Relaxed point defects in C5Ti6Al2 (R-3m)

Each is one defect in a periodic cell, named by the atoms that it adds and removes. Nearby atoms may have rearranged, and its site needn't be the most stable one. Unless it was free, the lattice is the bulk crystal's, which may come from another functional.

One Al vacancy (Al13C35Ti42, net moment 1.3 μB), relaxed in r2SCAN:
90
Lattice="-6.1336 -5.3119 0 -1.5334 7.9678 0 -18.4008 -3.5412 -19.033" pbc="T T T"
Ti -23.001 -7.968 -17.804
Ti -21.468 -5.312 -17.806
Ti -23.001 -2.656 -17.806
Ti -19.934 -2.656 -17.804
Ti -21.468 0 -17.807
Ti -18.401 0 -17.806
Ti -19.934 2.656 -17.804
C -21.468 -7.082 -16.527
C -19.934 -4.425 -16.529
C -21.468 -1.771 -16.527
C -18.4 -1.772 -16.529
C -19.933 0.885 -16.527
C -16.867 0.885 -16.527
C -18.402 3.541 -16.529
Ti -19.933 -6.197 -15.361
Ti -21.469 -3.541 -15.358
Ti -18.401 -3.541 -15.354
Ti -19.935 -0.887 -15.361
Ti -16.867 -0.884 -15.358
Ti -18.4 1.769 -15.358
Ti -16.868 4.428 -15.361
C -18.403 -5.303 -13.976
C -19.925 -2.658 -13.976
C -16.874 -2.662 -13.976
C -13.801 -2.656 -13.99
C -18.396 -0.014 -13.985
C -15.324 0.011 -13.985
C -16.882 2.659 -13.985
Ti -18.402 -7.094 -12.934
Ti -16.86 -4.434 -12.931
Ti -18.398 -1.761 -12.931
Ti -15.323 -1.766 -12.934
Ti -16.867 0.885 -12.925
Ti -13.811 0.883 -12.931
Ti -15.343 3.548 -12.934
Al -12.402 -3.55 -10.64
Al -15.274 -3.42 -10.64
Al -10.788 -1.111 -10.623
Al -13.726 -0.998 -10.64
Al -16.645 -0.819 -10.623
Al -15.503 1.93 -10.623
Al -12.391 -5.242 -8.396
Al -10.717 -2.712 -8.395
Al -12.266 -0.143 -8.396
Al -15.294 0.042 -8.395
Al -9.257 0.014 -8.395
Al -10.611 2.728 -8.396
Al -13.801 -2.656 -8.338
Ti -10.728 -4.431 -6.118
Ti -12.266 -1.78 -6.086
Ti -9.2 -1.771 -6.1
Ti -10.741 0.883 -6.118
Ti -7.676 0.889 -6.086
Ti -9.193 3.547 -6.086
Ti -7.666 6.204 -6.118
C -12.267 1.771 -5.061
C -9.203 -3.541 -5.047
C -10.732 -0.883 -5.047
C -7.666 -0.888 -5.047
C -9.208 1.772 -5.043
C -6.131 1.763 -5.043
C -7.662 4.433 -5.043
Ti -9.201 -5.313 -3.678
Ti -7.665 -2.652 -3.674
Ti -9.205 0 -3.674
Ti -6.133 0 -3.678
Ti -7.667 2.656 -3.665
Ti -4.598 2.652 -3.674
Ti -6.134 5.313 -3.678
C -7.667 -4.427 -2.504
C -9.2 -1.771 -2.503
C -6.133 -1.771 -2.505
C -7.667 0.885 -2.504
C -4.601 0.885 -2.505
C -6.134 3.541 -2.504
C -4.6 6.198 -2.505
Ti -6.133 -3.54 -1.226
Ti -7.667 -0.884 -1.228
Ti -4.6 -0.885 -1.228
Ti -6.133 1.77 -1.226
Ti -3.066 1.77 -1.228
Ti -4.601 4.426 -1.228
Ti -3.068 7.082 -1.226
C -4.6 -2.656 0
C -6.133 0 0
C -3.067 0 0
C 0 0 0.001
C -4.6 2.656 0.001
C -1.534 2.656 0.001
C -3.067 5.312 0.001
